Relaxed structures: I4/mmm TiAl3(001) on P-43m Cu3NbS4(100)

4 cells of TiAl3(001) on 2 of Cu3NbS4(100), with [010] along [011]; the film is strained by +1.0% and +1.0% in the plane and −0.4% along its normal. The learned potential PET-MAD placed the film on the substrate, for up to three pairs of terminations. DFT then relaxed up to 6 Å on each side of the interface, with the rest of the substrate held and the rest of the film rigid, and the same atoms of each slab alone.

The interface (36 Al, 24 Cu, 8 Nb, 32 S and 12 Ti atoms), relaxed in r2SCAN+rVV10:
112
Lattice="5.4478 5.4478 0 -5.4478 5.4478 0 0 0 46.08" pbc="T T F"
Cu 2.723 2.729 6.842
S 1.376 1.378 8.002
S -1.334 4.114 8.005
S 1.337 6.786 8.003
S -1.372 9.522 8
Nb -2.721 2.725 9.185
Cu 0 2.785 9.334
Cu -2.665 5.447 9.332
Cu 2.659 5.452 9.333
Cu 0.005 8.108 9.336
Nb 2.727 2.726 9.37
S 4.041 6.854 10.585
S 1.407 9.488 10.586
S 1.392 4.055 10.69
S -1.394 6.839 10.691
Cu -2.723 2.725 11.983
Cu 2.723 2.725 12.055
S 1.389 1.389 13.408
S -1.389 4.059 13.408
S 4.058 4.059 13.408
S 1.389 6.837 13.408
Nb -2.724 2.724 14.742
Cu 0 2.724 14.742
Nb 2.724 2.724 14.742
Cu -2.724 5.448 14.742
Cu 2.724 5.448 14.742
Cu 0 8.172 14.742
S -1.389 1.389 16.077
S -4.059 4.059 16.077
S 1.389 4.059 16.077
S -1.389 6.837 16.077
Cu -2.724 2.724 17.466
Cu 2.724 2.724 17.466
S 1.389 1.389 18.855
S -1.389 4.059 18.855
S 4.058 4.059 18.855
S 1.389 6.837 18.855
Nb -2.724 2.724 20.19
Cu 0 2.724 20.19
Nb 2.724 2.724 20.19
Cu -2.724 5.448 20.19
Cu 2.724 5.448 20.19
Cu 0 8.172 20.19
S -1.389 1.389 21.525
S -4.059 4.059 21.525
S 1.389 4.059 21.525
S -1.389 6.837 21.525
Cu 2.716 2.716 22.89
Cu 2.692 8.141 22.932
S 4.032 4.04 24.194
S -4.065 6.819 24.172
S 1.351 6.81 24.224
S -1.395 4.053 24.314
Cu -0.101 2.501 25.338
Cu -2.916 5.367 25.37
Cu 2.748 5.451 25.385
Cu -0.006 8.205 25.39
Nb 2.703 2.714 25.659
Nb 2.671 8.129 25.761
Cu -0.985 4.433 26.793
S 4.145 6.65 26.901
S 1.198 9.603 26.904
S 1.461 4.231 26.961
S -1.233 6.909 26.956
Ti 0.111 0.122 28.635
Ti -2.58 2.876 28.585
Ti 2.849 2.857 28.614
Ti 0.141 5.602 28.706
Al 0.123 2.862 28.95
Al -2.597 5.579 28.954
Al 2.852 5.584 28.983
Al 0.128 8.311 28.984
Al -1.232 1.502 30.893
Al 1.47 1.481 30.884
Al -3.957 4.226 30.895
Al -1.23 4.228 30.895
Al 1.489 4.211 30.9
Al 4.222 4.233 30.898
Al -1.247 6.948 30.9
Al 1.475 6.933 30.891
Al 0.125 0.136 33.03
Al -2.6 2.858 33.024
Ti 0.123 2.855 32.959
Al 2.848 2.859 33.023
Ti -2.603 5.581 32.959
Al 0.124 5.582 33.033
Ti 2.849 5.585 32.958
Ti 0.126 8.307 32.958
Al -1.237 1.496 35.107
Al 1.484 1.499 35.108
Al -3.961 4.22 35.107
Al -1.24 4.223 35.108
Al 1.487 4.22 35.107
Al 4.208 4.223 35.108
Al -1.237 6.944 35.107
Al 1.484 6.947 35.108
Ti 0.124 0.132 37.248
Ti -2.6 2.856 37.248
Al 0.123 2.858 37.184
Ti 2.848 2.856 37.248
Al -2.601 5.582 37.184
Ti 0.124 5.58 37.248
Al 2.847 5.582 37.184
Al 0.123 8.306 37.184
Al -1.239 1.5 39.27
Al 1.485 1.497 39.268
Al -3.963 4.223 39.27
Al -1.239 4.221 39.268
Al 1.485 4.223 39.27
Al 4.209 4.221 39.268
Al -1.239 6.947 39.27
Al 1.485 6.945 39.268

The slab of P-43m Cu3NbS4(100) alone (24 Cu, 8 Nb and 32 S atoms), relaxed in r2SCAN+rVV10:
64
Lattice="5.4478 5.4478 0 -5.4478 5.4478 0 0 0 33.6" pbc="T T F"
Cu 2.723 2.729 6.759
S 1.376 1.378 7.919
S -1.334 4.114 7.922
S 1.337 6.786 7.92
S -1.372 9.522 7.918
Nb -2.721 2.725 9.102
Cu -2.665 5.447 9.249
Nb 2.727 2.726 9.287
Cu 0 2.785 9.251
Cu 2.659 5.452 9.25
Cu 0.005 8.108 9.253
S 4.041 6.854 10.502
S 1.407 9.488 10.503
S 1.392 4.055 10.607
S -1.394 6.839 10.608
Cu -2.723 2.725 11.9
Cu 2.723 2.725 11.973
S 1.389 1.389 13.325
S -1.389 4.059 13.325
S 4.058 4.059 13.325
S 1.389 6.837 13.325
Nb -2.724 2.724 14.659
Cu 0 2.724 14.659
Nb 2.724 2.724 14.659
Cu -2.724 5.448 14.659
Cu 2.724 5.448 14.659
Cu 0 8.172 14.659
S -1.389 1.389 15.994
S -4.059 4.059 15.994
S 1.389 4.059 15.994
S -1.389 6.837 15.994
Cu -2.724 2.724 17.383
Cu 2.724 2.724 17.383
S 1.389 1.389 18.773
S -1.389 4.059 18.773
S 4.058 4.059 18.773
S 1.389 6.837 18.773
Nb -2.724 2.724 20.107
Cu 0 2.724 20.107
Nb 2.724 2.724 20.107
Cu -2.724 5.448 20.107
Cu 2.724 5.448 20.107
Cu 0 8.172 20.107
S -1.389 1.389 21.442
S -4.059 4.059 21.442
S 1.389 4.059 21.442
S -1.389 6.837 21.442
Cu -2.724 2.724 22.814
Cu 2.724 2.725 22.844
S 1.409 1.409 24.203
S -1.399 4.049 24.177
S 4.041 4.041 24.201
S 1.4 6.848 24.179
Cu -0.001 2.681 25.506
Cu -2.767 5.446 25.504
Cu 2.77 5.452 25.503
Cu 0.004 8.219 25.503
Nb -2.723 2.725 25.606
Nb 2.726 2.725 25.6
Cu -0.002 5.445 25.554
S -1.359 1.361 26.819
S -4.086 4.089 26.818
S 1.351 4.101 26.851
S -1.346 6.798 26.85

The strained slab of I4/mmm TiAl3(001) alone (36 Al and 12 Ti atoms), relaxed in r2SCAN+rVV10:
48
Lattice="5.4478 5.4478 0 -5.4478 5.4478 0 0 0 24" pbc="T T F"
Al 0.134 2.87 6.698
Al -2.592 5.601 6.698
Al 2.856 5.601 6.698
Al 0.134 8.318 6.697
Ti 0.131 0.148 6.792
Ti -2.589 2.876 6.792
Ti 2.856 2.878 6.791
Ti 0.133 5.593 6.792
Al -1.229 1.512 8.858
Al 1.495 1.512 8.858
Al -3.953 4.236 8.857
Al -1.229 4.237 8.858
Al 1.495 4.236 8.858
Al 4.219 4.236 8.857
Al -1.229 6.96 8.857
Al 1.495 6.96 8.857
Al 0.134 0.15 10.98
Al -2.591 2.875 10.979
Ti 0.134 2.874 11.022
Al 2.858 2.874 10.98
Ti -2.59 5.599 11.021
Al 0.133 5.599 10.979
Ti 2.857 5.599 11.022
Ti 0.134 8.322 11.022
Al -1.226 1.512 13.13
Al 1.494 1.515 13.131
Al -3.95 4.236 13.13
Al -1.23 4.239 13.131
Al 1.497 4.236 13.13
Al 4.218 4.239 13.131
Al -1.226 6.96 13.13
Al 1.494 6.963 13.131
Al 0.133 2.874 15.206
Al -2.591 5.598 15.206
Al 2.857 5.598 15.206
Al 0.133 8.322 15.206
Ti 0.134 0.148 15.27
Ti -2.59 2.872 15.27
Ti 2.858 2.872 15.27
Ti 0.134 5.596 15.27
Al -1.228 1.515 17.292
Al 1.496 1.512 17.29
Al -3.952 4.239 17.292
Al -1.228 4.236 17.29
Al 1.496 4.239 17.292
Al 4.219 4.236 17.29
Al -1.228 6.963 17.292
Al 1.495 6.96 17.29

The interface (36 Al, 24 Cu, 8 Nb, 32 S and 12 Ti atoms), relaxed in r2SCAN+rVV10:
112
Lattice="5.4478 5.4478 0 -5.4478 5.4478 0 0 0 48" pbc="T T F"
Cu 2.723 2.729 7.392
S 1.376 1.378 8.552
S -1.334 4.114 8.555
S 1.337 6.786 8.553
S -1.372 9.522 8.55
Nb -2.721 2.725 9.736
Nb 2.727 2.726 9.92
Cu 0 2.785 9.884
Cu -2.665 5.447 9.882
Cu 2.659 5.452 9.883
Cu 0.005 8.108 9.886
S 4.041 6.854 11.136
S 1.407 9.488 11.136
S 1.392 4.055 11.24
S -1.394 6.839 11.242
Cu -2.723 2.725 12.533
Cu 2.723 2.725 12.606
S 1.389 1.389 13.958
S -1.389 4.059 13.958
S 4.058 4.059 13.958
S 1.389 6.837 13.958
Nb -2.724 2.724 15.292
Cu 0 2.724 15.292
Nb 2.724 2.724 15.292
Cu -2.724 5.448 15.292
Cu 2.724 5.448 15.292
Cu 0 8.172 15.292
S -1.389 1.389 16.627
S -4.059 4.059 16.627
S 1.389 4.059 16.627
S -1.389 6.837 16.627
Cu -2.724 2.724 18.016
Cu 2.724 2.724 18.016
S 1.389 1.389 19.405
S -1.389 4.059 19.405
S 4.058 4.059 19.405
S 1.389 6.837 19.405
Nb -2.724 2.724 20.74
Cu 0 2.724 20.74
Nb 2.724 2.724 20.74
Cu -2.724 5.448 20.74
Cu 2.724 5.448 20.74
Cu 0 8.172 20.74
S -1.389 1.389 22.075
S -4.059 4.059 22.075
S 1.389 4.059 22.075
S -1.389 6.837 22.075
Cu -2.723 2.725 23.388
Cu 2.724 2.724 23.526
S -1.361 4.087 24.724
S 1.362 6.81 24.723
S 1.43 1.431 24.914
S 4.017 4.018 24.913
Nb -2.724 2.725 26.01
Cu 0.005 2.807 26.102
Cu 2.641 5.444 26.1
Cu -2.641 5.453 26.101
Cu -0.004 8.089 26.1
Nb 2.724 2.725 26.368
S -1.371 1.37 27.339
S -4.079 4.078 27.338
S 1.248 4.2 27.463
S -1.248 6.696 27.463
Cu 2.719 8.169 28.637
Al 1.378 4.061 29.99
Al -1.388 6.828 29.99
Al 4.105 6.782 30.13
Al 1.333 9.554 30.13
Al 1.338 1.34 30.152
Al -1.353 4.096 30.155
Al 4.1 4.101 30.152
Al 1.344 6.793 30.155
Ti 0.012 2.728 32.114
Al 2.719 2.72 32.148
Ti 2.711 5.427 32.114
Ti -2.721 5.461 32.114
Ti -0.022 8.16 32.114
Al -0.005 5.444 32.164
Al 5.443 5.444 32.232
Al 2.719 8.168 32.207
Al 1.366 1.367 34.276
Al -1.364 4.086 34.274
Al 1.358 4.081 34.264
Al 4.072 4.073 34.276
Al -1.369 6.807 34.264
Al 1.353 6.802 34.274
Al 4.077 6.809 34.28
Al 1.36 9.527 34.28
Al -0.007 2.721 36.448
Ti 2.719 2.72 36.384
Al -2.731 5.445 36.448
Ti -0.005 5.444 36.384
Al 2.717 5.445 36.448
Ti 5.443 5.444 36.384
Al -0.007 8.169 36.448
Ti 2.719 8.168 36.384
Al 1.355 1.36 38.581
Al -1.369 4.083 38.581
Al 1.355 4.082 38.58
Al 4.079 4.083 38.581
Al -1.369 6.806 38.58
Al 1.355 6.807 38.581
Al 4.079 6.806 38.58
Al 1.355 9.53 38.58
Ti -0.01 2.717 40.615
Ti -2.733 5.441 40.615
Ti 2.714 5.441 40.615
Ti -0.01 8.165 40.615
Al 2.714 2.717 40.725
Al -0.01 5.441 40.725
Al 5.438 5.441 40.725
Al 2.714 8.165 40.725

The strained slab of I4/mmm TiAl3(001) alone (36 Al and 12 Ti atoms), relaxed in r2SCAN+rVV10:
48
Lattice="5.4478 5.4478 0 -5.4478 5.4478 0 0 0 24" pbc="T T F"
Al 1.359 1.358 6.717
Al -1.365 4.082 6.717
Al 1.359 4.081 6.717
Al 4.083 4.082 6.717
Al -1.365 6.805 6.717
Al 1.359 6.806 6.717
Al 4.082 6.805 6.717
Al 1.359 9.529 6.717
Ti -0.004 2.72 8.7
Ti -2.728 5.443 8.7
Ti 2.72 5.443 8.7
Ti -0.004 8.167 8.7
Al 2.72 2.72 8.805
Al -0.004 5.444 8.805
Al 5.444 5.444 8.805
Al 2.72 8.167 8.805
Al 1.357 1.357 10.853
Al -1.367 4.081 10.853
Al 1.357 4.082 10.853
Al 4.081 4.081 10.853
Al -1.367 6.805 10.853
Al 1.357 6.805 10.853
Al 4.081 6.805 10.853
Al 1.357 9.529 10.853
Al -0.008 2.72 13.016
Ti 2.719 2.719 12.953
Al -2.731 5.444 13.016
Ti -0.005 5.443 12.953
Al 2.716 5.444 13.016
Ti 5.443 5.443 12.953
Al -0.008 8.167 13.016
Ti 2.719 8.167 12.953
Al 1.355 1.358 15.149
Al -1.369 4.082 15.149
Al 1.354 4.081 15.149
Al 4.078 4.082 15.149
Al -1.37 6.804 15.149
Al 1.355 6.806 15.149
Al 4.078 6.804 15.149
Al 1.354 9.528 15.149
Ti -0.01 2.716 17.184
Ti -2.734 5.439 17.184
Ti 2.714 5.44 17.184
Ti -0.01 8.163 17.184
Al 2.713 2.716 17.294
Al -0.011 5.44 17.294
Al 5.437 5.44 17.294
Al 2.713 8.164 17.294
